Relaxed structures from a DFT study of the aqueous cleavage of the Ge-H bond of GeH(GeH3)2-H (a cluster model of germanium) by HF; 1 further explicit water

They can include metastable forms and fragments. Learned potentials proposed many of the starting structures.

The reactants' complex (1 F, 3 Ge, 11 H and 1 O atoms, singlet), relaxed in B3LYP-D4 in a continuum of water:
16
pbc="F F F"
Ge 1.894 0.867 -1.039
Ge 0.634 -1.185 -0.667
Ge 0.185 -1.54 1.701
H -0.694 -1.138 -1.454
F -3.319 0.702 -1.354
O -1.773 1.625 0.346
H 2.243 1.053 -2.53
H 3.207 0.85 -0.229
H 1.08 2.101 -0.588
H 1.448 -2.382 -1.208
H -0.58 -2.859 1.943
H 1.504 -1.589 2.5
H -0.669 -0.389 2.279
H -1.555 0.964 1.026
H -0.915 1.865 -0.045
H -2.688 1.054 -0.681

The products' complex (1 F, 3 Ge, 11 H and 1 O atoms, singlet), relaxed in B3LYP-D4 in a continuum of water:
16
pbc="F F F"
Ge -1.504 -0.881 -1.413
Ge 0.691 -0.54 -0.398
Ge 1.026 1.487 0.925
H 1.355 1.49 -2.771
F 0.748 -1.876 0.877
O -0.909 -1.216 3.017
H -1.54 -2.223 -2.167
H -2.554 -0.895 -0.287
H -1.813 0.269 -2.387
H 1.892 -0.942 -1.279
H 2.309 1.349 1.766
H 1.145 2.703 -0.009
H -0.182 1.675 1.862
H 0.623 1.354 -2.931
H -0.967 -0.254 2.904
H -0.32 -1.501 2.291
